Relaxed structures: I-42m Cu2ZnGeSe4(001) on F-43m GaAs(110)

3 cells of Cu2ZnGeSe4(001) on 4 of GaAs(110), with [1-10] along [1-10]; the film is strained by +1.6% and −4.2% in the plane and +1.7% along its normal. The learned potential PET-MAD placed the film on the substrate, for up to three pairs of terminations. DFT then relaxed up to 6 Å on each side of the interface, with the rest of the substrate held and the rest of the film rigid, and the same atoms of each slab alone.

The interface (48 As, 24 Cu, 48 Ga, 12 Ge, 48 Se and 12 Zn atoms), relaxed in r2SCAN+rVV10:
192
Lattice="-7.9899 0 0 -3.9949 -11.2994 0 0 0 60.48" pbc="T T F"
As -7.998 -10.071 7.681
As -4.003 -10.071 7.681
As -7.998 -4.421 7.681
As -4.003 -4.421 7.681
Ga -9.995 -8.879 8.351
Ga -6 -8.879 8.351
Ga -6 -3.229 8.351
Ga -2.005 -3.229 8.351
Ga -7.991 -11.285 9.835
Ga -3.996 -11.285 9.835
Ga -7.991 -5.635 9.835
Ga -3.996 -5.635 9.835
As -9.99 -7.053 9.935
As -5.995 -7.053 9.935
As -5.995 -1.403 9.935
As -2 -1.403 9.935
As -7.991 -9.912 11.901
As -3.996 -9.912 11.901
Ga -9.988 -8.489 11.932
Ga -5.992 -8.489 11.932
As -7.991 -4.263 11.901
As -3.996 -4.263 11.901
Ga -5.992 -2.839 11.932
Ga -1.998 -2.839 11.932
As -9.987 -7.062 13.914
As -5.992 -7.062 13.914
Ga -7.99 -5.65 13.914
Ga -3.995 -5.65 13.914
As -5.992 -1.412 13.914
As -1.998 -1.412 13.914
Ga -3.995 0 13.914
Ga 0 0 13.914
As -7.99 -9.887 15.912
As -3.995 -9.887 15.912
Ga -9.987 -8.475 15.912
Ga -5.992 -8.475 15.912
As -7.99 -4.237 15.912
As -3.995 -4.237 15.912
Ga -5.992 -2.825 15.912
Ga -1.998 -2.825 15.912
As -9.987 -7.062 17.909
As -5.992 -7.062 17.909
Ga -7.99 -5.65 17.909
Ga -3.995 -5.65 17.909
As -5.992 -1.412 17.909
As -1.998 -1.412 17.909
Ga -3.995 0 17.909
Ga 0 0 17.909
As -7.99 -9.887 19.906
As -3.995 -9.887 19.906
Ga -9.987 -8.475 19.906
Ga -5.992 -8.475 19.906
As -7.99 -4.237 19.906
As -3.995 -4.237 19.906
Ga -5.992 -2.825 19.906
Ga -1.998 -2.825 19.906
As -9.987 -7.062 21.904
As -5.992 -7.062 21.904
Ga -7.99 -5.65 21.904
Ga -3.995 -5.65 21.904
As -5.992 -1.412 21.904
As -1.998 -1.412 21.904
Ga -3.995 0 21.904
Ga 0 0 21.904
As -7.99 -9.887 23.901
As -3.995 -9.887 23.901
Ga -9.987 -8.475 23.901
Ga -5.992 -8.475 23.901
As -7.99 -4.237 23.901
As -3.995 -4.237 23.901
Ga -5.992 -2.825 23.901
Ga -1.998 -2.825 23.901
Ga -7.992 -11.291 25.88
Ga -3.994 -11.291 25.917
As -9.993 -7.091 25.92
As -5.976 -7.095 25.922
Ga -7.984 -5.682 25.869
Ga -3.993 -5.662 25.908
As -5.99 -1.401 25.888
As -2.002 -1.402 25.882
As -7.991 -4.152 27.792
As -7.983 -9.849 27.878
As -3.996 -4.26 27.93
Ga -5.953 -2.816 27.878
Ga -2.035 -2.788 27.891
As -3.975 -9.927 27.983
Ga -5.964 -8.473 27.976
Ga -9.998 -8.447 27.988
Ga -8.007 -5.924 29.365
Ga -3.931 -0.36 29.45
Ga -4.06 -5.836 29.836
Ga -8.018 -0.351 29.751
As -5.918 -1.611 30.014
As -6.05 -7.224 30.067
As -9.994 -7.149 30.057
As -2.032 -1.692 30.064
Cu -8.052 -6.904 31.606
Cu -4.684 -2.806 31.654
Cu -4.031 -10.642 32.254
Se -4.105 -4.911 32.468
Se -3.962 -8.454 32.644
Se -7.961 -4.786 32.567
Se -8.09 -8.929 32.726
Se -8.067 -1.476 32.877
Se -3.955 -0.959 32.904
Zn -2.016 -4.938 33.94
Ge -6.058 -4.973 34.017
Zn -6.034 -8.76 34.054
Ge -10.004 -8.719 34.119
Zn -5.988 -1.17 34.24
Ge -2.051 -1.216 34.267
Se -10.024 -6.803 35.544
Se -6.024 -6.822 35.552
Se -6.007 -3.166 35.619
Se -2.046 -3.144 35.638
Se -5.995 -10.604 35.676
Se -10.044 -10.529 35.688
Cu -8.015 -10.606 36.904
Cu -8.026 -6.838 36.87
Cu -4.027 -6.842 36.872
Cu -8.015 -3.084 36.893
Cu -4.033 -3.077 36.924
Cu -4.03 -10.606 36.952
Se -7.981 -8.728 38.356
Se -4.064 -8.724 38.36
Se -8.059 -4.957 38.36
Se -3.986 -4.961 38.356
Se -7.981 -1.195 38.356
Se -4.064 -1.191 38.36
Zn -10.016 -8.729 39.772
Ge -6.023 -8.728 39.773
Zn -6.021 -4.962 39.772
Ge -2.028 -4.961 39.773
Ge -6.023 -1.195 39.773
Zn -2.026 -1.196 39.772
Se -10.015 -10.639 41.274
Se -6.025 -10.584 41.274
Se -6.02 -6.872 41.274
Se -10.02 -6.818 41.274
Se -6.025 -3.051 41.274
Se -2.025 -3.106 41.274
Cu -8.021 -10.607 42.572
Cu -4.025 -10.611 42.566
Cu -8.02 -6.844 42.566
Cu -4.026 -6.841 42.572
Cu -8.021 -3.075 42.572
Cu -4.025 -3.078 42.566
Se -8.059 -8.724 44.022
Se -3.986 -8.728 44.018
Se -7.981 -4.961 44.018
Se -4.064 -4.957 44.022
Se -8.059 -1.191 44.022
Se -3.986 -1.195 44.018
Ge -10.018 -8.728 45.435
Zn -6.021 -8.729 45.434
Ge -6.023 -4.961 45.435
Zn -2.026 -4.962 45.434
Zn -6.021 -1.196 45.434
Ge -2.028 -1.195 45.435
Se -10.02 -10.584 46.936
Se -6.02 -10.639 46.936
Se -10.015 -6.872 46.936
Se -6.025 -6.818 46.936
Se -6.02 -3.106 46.936
Se -2.03 -3.051 46.936
Cu -8.02 -10.611 48.228
Cu -4.026 -10.607 48.234
Cu -8.021 -6.841 48.234
Cu -4.025 -6.844 48.228
Cu -8.02 -3.078 48.228
Cu -4.026 -3.075 48.234
Se -7.979 -8.736 49.675
Se -4.065 -8.714 49.681
Se -3.984 -4.97 49.675
Se -8.06 -4.948 49.681
Se -7.979 -1.203 49.675
Se -4.065 -1.181 49.681
Zn -10.014 -8.727 51.131
Ge -6.024 -8.73 51.103
Zn -6.019 -4.961 51.131
Ge -2.03 -4.963 51.103
Ge -6.024 -1.197 51.103
Zn -2.024 -1.194 51.131
Se -10.238 -10.663 52.617
Se -5.799 -10.561 52.622
Se -6.244 -6.897 52.617
Se -9.794 -6.795 52.622
Se -2.248 -3.13 52.617
Se -5.799 -3.028 52.622
Cu -8.02 -10.605 52.794
Cu -4.025 -6.839 52.794
Cu -8.02 -3.072 52.794

The strained slab of I-42m Cu2ZnGeSe4(001) alone (24 Cu, 12 Ge, 48 Se and 12 Zn atoms), relaxed in r2SCAN+rVV10:
96
Lattice="-7.9899 0 0 -3.9949 -11.2994 0 0 0 33.6" pbc="T T F"
Cu -4.036 -10.606 6.612
Cu -8.031 -6.84 6.614
Cu -4.036 -3.073 6.613
Se -8.127 -9.012 6.866
Se -3.923 -8.436 6.867
Se -4.132 -5.245 6.866
Se -7.917 -4.669 6.867
Se -8.126 -1.479 6.866
Se -3.922 -0.903 6.867
Zn -6.024 -8.729 8.234
Zn -2.029 -4.962 8.234
Zn -6.023 -1.196 8.234
Ge -10.02 -8.73 8.35
Ge -6.024 -4.963 8.35
Ge -2.029 -1.196 8.35
Se -10.04 -10.613 9.821
Se -6.006 -10.612 9.82
Se -10.002 -6.846 9.82
Se -6.045 -6.847 9.821
Se -6.006 -3.079 9.82
Se -2.05 -3.08 9.821
Cu -8.023 -10.617 11.086
Cu -4.028 -10.614 11.119
Cu -4.028 -6.85 11.086
Cu -8.023 -6.847 11.119
Cu -8.022 -3.084 11.086
Cu -4.028 -3.081 11.119
Se -7.988 -8.735 12.558
Se -4.07 -8.73 12.562
Se -8.065 -4.964 12.562
Se -3.993 -4.968 12.558
Se -7.988 -1.202 12.558
Se -4.07 -1.197 12.562
Zn -10.023 -8.736 13.973
Ge -6.03 -8.734 13.975
Zn -6.028 -4.969 13.973
Ge -2.035 -4.968 13.975
Ge -6.03 -1.202 13.975
Zn -2.033 -1.203 13.973
Se -10.022 -10.645 15.476
Se -6.032 -10.591 15.476
Se -6.027 -6.879 15.476
Se -10.027 -6.824 15.476
Se -6.032 -3.058 15.476
Se -2.032 -3.112 15.476
Cu -8.028 -10.614 16.774
Cu -4.032 -10.617 16.768
Cu -8.027 -6.851 16.768
Cu -4.033 -6.848 16.774
Cu -8.028 -3.081 16.774
Cu -4.032 -3.084 16.768
Se -8.065 -8.73 18.224
Se -3.993 -8.735 18.22
Se -7.988 -4.968 18.22
Se -4.07 -4.964 18.224
Se -8.065 -1.197 18.224
Se -3.993 -1.202 18.22
Ge -10.025 -8.734 19.637
Zn -6.028 -8.736 19.635
Ge -6.03 -4.968 19.637
Zn -2.033 -4.969 19.635
Zn -6.028 -1.203 19.635
Ge -2.035 -1.202 19.637
Se -10.027 -10.591 21.137
Se -6.027 -10.645 21.138
Se -10.022 -6.879 21.138
Se -6.032 -6.824 21.137
Se -6.027 -3.112 21.138
Se -2.037 -3.058 21.137
Cu -8.027 -10.617 22.43
Cu -4.033 -10.614 22.436
Cu -4.032 -6.851 22.43
Cu -8.028 -6.848 22.436
Cu -8.027 -3.084 22.43
Cu -4.033 -3.081 22.436
Se -7.986 -8.743 23.876
Se -4.072 -8.721 23.882
Se -8.067 -4.955 23.882
Se -3.991 -4.976 23.876
Se -7.986 -1.21 23.876
Se -4.072 -1.188 23.882
Zn -10.02 -8.734 25.333
Ge -6.031 -8.737 25.305
Zn -6.026 -4.968 25.333
Ge -2.036 -4.97 25.305
Ge -6.031 -1.204 25.305
Zn -2.03 -1.201 25.333
Se -10.245 -10.67 26.819
Se -5.806 -10.568 26.823
Se -6.25 -6.903 26.819
Se -9.801 -6.801 26.823
Se -2.255 -3.137 26.819
Se -5.806 -3.035 26.823
Cu -8.027 -10.612 26.996
Cu -4.032 -6.846 26.996
Cu -8.027 -3.079 26.996
